Relaxed structures: Fm-3m Rb2Te(111) on P21/c La2SiO5(100)

5 cells of Rb2Te(111) on 3 of La2SiO5(100), with [1-21] along [01-1]; the film is strained by +4.6% and −3.3% in the plane and −0.6% along its normal. The learned potential PET-MAD placed the film on the substrate, for up to three pairs of terminations. DFT then relaxed up to 6 Å on each side of the interface, with the rest of the substrate held and the rest of the film rigid, and the same atoms of each slab alone.

The interface (72 La, 180 O, 40 Rb, 36 Si and 20 Te atoms), relaxed in r2SCAN+rVV10:
348
Lattice="7.0117 7.5015 0 -14.0234 7.5015 0 0 0 57.6" pbc="T T F"
O -0.318 1.685 7.125
O -3.824 2.057 7.115
O -1.631 4.184 7.074
La -3.935 4.416 7.093
La 3.077 4.416 7.093
La -7.441 6.833 7.092
La -0.429 6.833 7.092
O -12.148 7.061 7.072
O -5.136 7.061 7.072
O 1.875 7.061 7.072
O -7.329 9.187 7.125
O -0.318 9.187 7.125
O -10.835 9.559 7.115
O -3.823 9.559 7.115
O -8.642 11.686 7.074
O -1.63 11.686 7.074
La -3.935 11.918 7.093
La -7.441 14.335 7.092
Si -0.51 3.172 7.709
O -6.2 4.177 7.742
O 0.812 4.177 7.742
O -9.707 7.069 7.741
O -2.695 7.069 7.741
O 4.316 7.069 7.741
Si -11.028 8.075 7.705
Si -4.017 8.075 7.705
Si 2.995 8.075 7.705
Si -7.521 10.673 7.709
Si -0.51 10.673 7.709
O -6.2 11.678 7.742
O -3.881 4.634 9.345
O 3.131 4.634 9.345
O -7.386 6.611 9.344
O -0.374 6.611 9.344
O -11.273 8.322 9.348
O -4.261 8.322 9.348
O 2.751 8.322 9.348
O -3.881 12.136 9.345
O -7.386 14.112 9.344
O -0.756 2.931 9.352
O -7.767 10.433 9.352
O -0.756 10.433 9.352
La -6.219 4.695 10.228
La 0.793 4.695 10.228
La -9.725 6.557 10.226
La -2.714 6.557 10.226
La 4.298 6.557 10.226
La -6.219 12.196 10.228
La 0.518 1.007 10.471
La -2.987 2.742 10.475
La -6.493 8.509 10.471
La 0.518 8.509 10.471
La -9.999 10.243 10.475
La -2.987 10.243 10.475
O -5.256 2.817 11.358
O 1.755 2.817 11.358
O -8.498 4.762 11.425
O -1.486 4.762 11.425
O -12.003 6.491 11.425
O -4.991 6.491 11.425
O 2.02 6.491 11.425
O -8.762 8.428 11.356
O -1.751 8.428 11.356
O 5.261 8.428 11.356
O -5.256 10.319 11.358
O -8.498 12.263 11.425
O -2.892 3.22 12.937
O -13.409 8.032 12.937
O -6.398 8.032 12.937
O 0.614 8.032 12.937
O -9.903 10.722 12.937
O -2.892 10.722 12.937
Si -1.679 4.335 12.988
Si -12.196 6.917 12.988
Si -5.185 6.917 12.988
Si 1.827 6.917 12.988
Si -8.691 11.837 12.988
Si -1.679 11.837 12.988
O -0.413 3.47 13.566
O -10.931 7.782 13.566
O -3.919 7.782 13.566
O 3.093 7.782 13.566
O -7.425 10.972 13.566
O -0.413 10.972 13.566
La -1.583 1.155 13.784
La 1.922 2.596 13.784
La -8.595 8.656 13.784
La -1.584 8.656 13.784
La -5.089 10.098 13.784
La 1.922 10.098 13.784
O -8.929 5.607 13.944
O -5.423 5.646 13.944
O -1.917 5.607 13.944
O 1.589 5.646 13.944
O 5.095 5.607 13.944
O -5.423 13.147 13.944
O -3.22 1.895 15.574
O 0.286 1.856 15.574
O -10.232 9.396 15.574
O -6.726 9.357 15.574
O -3.22 9.396 15.574
O 0.286 9.357 15.574
La -7.06 4.905 15.734
La -0.048 4.905 15.734
La -10.566 6.347 15.734
La -3.554 6.347 15.734
La 3.458 6.347 15.734
La -7.06 12.407 15.734
O -4.724 4.032 15.951
O 2.287 4.032 15.951
O -8.23 7.221 15.951
O -1.218 7.221 15.951
O 5.793 7.221 15.951
O -4.724 11.533 15.951
Si 0.047 0.585 16.529
Si -3.459 3.166 16.529
Si -6.964 8.086 16.529
Si 0.047 8.086 16.529
Si -10.47 10.668 16.529
Si -3.459 10.668 16.529
O -2.246 4.281 16.58
O -12.763 6.971 16.58
O -5.751 6.971 16.58
O 1.26 6.971 16.58
O -9.257 11.783 16.58
O -2.246 11.783 16.58
O -0.149 0.994 18.106
O -3.655 2.757 18.106
O -7.161 8.495 18.106
O -0.149 8.495 18.106
O -10.667 10.259 18.106
O -3.655 10.259 18.106
O -6.896 4.699 18.162
O 0.116 4.699 18.162
O -10.402 6.553 18.162
O -3.39 6.553 18.162
O 3.622 6.553 18.162
O -6.896 12.201 18.162
La -2.149 4.686 19.054
La -5.655 6.566 19.054
La 1.357 6.566 19.054
La -9.161 12.187 19.054
La -2.149 12.187 19.054
La -5.655 14.068 19.054
La 1.062 2.816 19.257
La -9.456 8.437 19.257
La -2.444 8.437 19.257
La 4.567 8.437 19.257
La -5.95 10.317 19.257
La 1.061 10.317 19.257
O -1.203 2.802 20.15
O -11.721 8.45 20.15
O -4.709 8.45 20.15
O 2.303 8.45 20.15
O -8.215 10.304 20.15
O -1.203 10.304 20.15
O -4.444 4.744 20.206
O 2.568 4.744 20.206
O -7.95 6.508 20.206
O -0.938 6.508 20.206
O 6.074 6.508 20.206
O -4.444 12.246 20.206
O -5.854 3.22 21.731
O 1.158 3.22 21.731
O -9.36 8.032 21.731
O -2.348 8.032 21.731
O 4.664 8.032 21.731
O -5.854 10.722 21.731
Si -4.641 4.335 21.782
Si 2.371 4.335 21.782
Si -8.147 6.917 21.782
Si -1.135 6.917 21.782
Si 5.877 6.917 21.782
Si -4.641 11.837 21.782
O 0.131 0.281 22.36
O -3.375 3.47 22.36
O -6.881 7.782 22.36
O 0.131 7.782 22.36
O -10.387 10.972 22.36
O -3.375 10.972 22.36
La -1.04 2.596 22.578
La -11.557 8.656 22.578
La -4.545 8.656 22.578
La 2.466 8.656 22.578
La -8.051 10.098 22.578
La -1.04 10.098 22.578
O -8.385 5.646 22.737
O -4.879 5.607 22.737
O -1.373 5.646 22.737
O 2.133 5.607 22.737
O -8.385 13.147 22.737
O -4.879 13.108 22.737
O -2.676 1.856 24.368
O 0.83 1.895 24.368
O -9.688 9.357 24.368
O -6.182 9.396 24.368
O -2.676 9.357 24.368
O 0.83 9.396 24.368
La -3.01 4.905 24.528
La 4.002 4.905 24.528
La -6.516 6.347 24.528
La 0.496 6.347 24.528
La -3.01 12.407 24.528
La -6.516 13.848 24.528
O -0.675 4.032 24.745
O -11.192 7.221 24.745
O -4.18 7.221 24.745
O 2.831 7.221 24.745
O -7.686 11.533 24.745
O -0.674 11.533 24.745
Si 0.591 3.166 25.323
Si -9.926 8.086 25.323
Si -2.915 8.086 25.323
Si 4.097 8.086 25.323
Si -6.421 10.668 25.323
Si 0.591 10.668 25.323
O -5.208 4.281 25.374
O 1.804 4.281 25.374
O -8.713 6.971 25.374
O -1.702 6.971 25.374
O 5.31 6.971 25.374
O -5.208 11.783 25.374
O 0.381 2.751 26.891
O -10.119 8.507 26.89
O -3.086 8.518 26.896
O 3.885 8.503 26.894
O -6.611 10.247 26.894
O 0.394 10.259 26.908
O -6.351 14.048 26.945
O -2.848 4.673 26.975
O 4.161 4.667 26.952
O -6.338 6.579 26.965
O 0.667 6.57 26.976
O -2.811 12.153 26.979
La 1.907 4.734 27.842
La -8.602 6.509 27.826
La -1.607 6.52 27.808
La 5.404 6.498 27.832
La -5.099 12.212 27.83
La -5.12 4.744 27.854
La -12.435 8.436 28.018
La -1.92 2.78 28.095
La 1.61 8.436 28.142
La -5.383 8.464 28.112
La -8.89 10.306 28.067
La -1.863 10.316 28.204
O -0.716 0.887 28.92
O -10.878 6.626 28.903
O -3.825 6.702 28.948
O -7.709 8.41 28.94
O -11.218 10.316 28.928
O -4.231 2.852 29.005
O -0.347 4.556 28.99
O 3.182 6.624 28.967
O -0.708 8.349 29.041
O -4.175 10.348 28.978
O -7.355 12.105 28.984
O -7.304 4.691 29.093
Si -11.127 6.921 30.506
O -12.419 7.956 30.5
O -1.887 3.213 30.624
Si -0.569 4.221 30.591
Si 2.932 6.819 30.609
Si -4.073 6.911 30.571
O 1.613 7.825 30.577
O -5.386 7.927 30.635
O -8.889 10.763 30.572
O -1.915 10.967 30.635
Si -7.578 11.799 30.612
Si -7.576 4.428 30.73
O 2.769 5.32 31.196
O -4.301 5.43 31.16
O -10.002 7.917 31.152
La -7.704 8.332 31.242
La -11.162 10.375 31.186
O -6.442 10.774 31.192
O -4.321 13.005 31.234
La -0.645 0.675 31.259
La -4.184 3.124 31.307
O 0.548 3.232 31.259
O -0.791 5.634 31.333
O -2.944 7.829 31.321
O 4.064 7.765 31.315
La -0.598 7.924 31.338
La -4.119 10.636 31.316
O -7.778 13.231 31.316
O 0.519 10.857 31.367
O -7.72 5.862 31.462
Rb 4.414 5.73 33.41
Rb -4.991 7.53 33.514
Rb -10.829 6.642 33.691
Rb -0.832 4.211 33.754
Rb 0.002 10.424 34.064
Te -8.657 9.375 34.53
Te -0.007 0.665 34.662
Te 1.057 7.001 34.684
Te -3.375 10.666 34.753
Te -4.171 4.58 34.947
Rb -6.504 12.013 35.679
Rb 2.234 3.179 35.921
Rb -7.736 6.034 35.917
Rb -2.176 7.454 36.04
Rb 3.718 8.897 35.996
Rb -0.202 0.412 38.378
Rb -4.41 4.913 38.378
Rb 1.2 6.413 38.378
Rb -8.616 9.414 38.378
Rb -3.007 10.914 38.378
Te 2.121 2.954 39.588
Te -7.696 5.954 39.588
Te -2.086 7.455 39.588
Te 3.523 8.955 39.588
Te -6.293 11.955 39.588
Rb -1.163 3.994 40.803
Rb 4.447 5.494 40.803
Rb -10.979 6.995 40.803
Rb -5.37 8.495 40.803
Rb 0.239 9.995 40.803
Rb 2.135 2.913 43.25
Rb -7.682 5.913 43.25
Rb -2.072 7.414 43.25
Rb 3.537 8.914 43.25
Rb -6.279 11.915 43.25
Te -1.151 3.954 44.461
Te 4.458 5.454 44.461
Te -10.968 6.954 44.461
Te -5.358 8.455 44.461
Te 0.251 9.955 44.461
Rb -0.228 0.493 45.676
Rb -4.435 4.994 45.676
Rb 1.174 6.495 45.676
Rb -8.642 9.495 45.676
Rb -3.033 10.995 45.676
Rb -1.125 3.913 48.116
Rb 4.484 5.414 48.116
Rb -10.942 6.914 48.116
Rb -5.332 8.414 48.116
Rb 0.277 9.914 48.116
Te -0.213 0.444 49.358
Te -4.42 4.945 49.358
Te 1.19 6.445 49.358
Te -8.627 9.446 49.358
Te -3.017 10.946 49.358
Rb 2.114 2.979 50.53
Rb -7.702 5.979 50.53
Rb -2.093 7.479 50.53
Rb 3.517 8.98 50.53
Rb -6.3 11.98 50.53

The strained slab of Fm-3m Rb2Te(111) alone (40 Rb and 20 Te atoms), relaxed in r2SCAN+rVV10:
60
Lattice="7.0117 7.5015 0 -14.0234 7.5015 0 0 0 30.24" pbc="T T F"
Rb -1.12 3.971 6.61
Rb 4.488 5.471 6.609
Rb -10.948 6.977 6.612
Rb -5.338 8.466 6.612
Rb 0.284 9.974 6.626
Te -0.194 0.489 7.793
Te -4.39 4.981 7.794
Te 1.213 6.492 7.795
Te -8.611 9.487 7.79
Te -3.003 10.986 7.795
Rb -7.67 6.005 9.042
Rb -2.068 7.514 9.047
Rb -6.284 12.021 9.05
Rb 2.133 3.024 9.052
Rb 3.538 9.018 9.054
Rb -0.163 0.392 11.479
Rb -4.37 4.893 11.479
Rb 1.24 6.393 11.479
Rb -8.577 9.393 11.479
Rb -2.967 10.894 11.479
Te 2.16 2.933 12.69
Te -7.656 5.934 12.69
Te -2.047 7.434 12.69
Te 3.563 8.934 12.69
Te -6.254 11.935 12.69
Rb -1.123 3.973 13.905
Rb 4.486 5.474 13.905
Rb -10.94 6.974 13.905
Rb -5.33 8.474 13.905
Rb 0.279 9.975 13.905
Rb 2.174 2.892 16.352
Rb -7.642 5.893 16.352
Rb -2.033 7.393 16.352
Rb 3.577 8.893 16.352
Rb -6.24 11.894 16.352
Te -1.112 3.933 17.562
Te 4.498 5.434 17.562
Te -10.928 6.934 17.562
Te -5.319 8.434 17.562
Te 0.291 9.934 17.562
Rb -0.188 0.473 18.777
Rb -4.395 4.974 18.777
Rb 1.214 6.474 18.777
Rb -8.602 9.475 18.777
Rb -2.993 10.975 18.777
Rb -1.086 3.893 21.218
Rb 4.524 5.393 21.218
Rb -10.902 6.893 21.218
Rb -5.293 8.393 21.218
Rb 0.317 9.894 21.218
Te -0.173 0.423 22.46
Te -4.38 4.924 22.46
Te 1.229 6.425 22.46
Te -8.587 9.425 22.46
Te -2.978 10.925 22.46
Rb 2.154 2.958 23.631
Rb -7.662 5.958 23.631
Rb -2.053 7.459 23.631
Rb 3.556 8.959 23.631
Rb -6.26 11.96 23.631
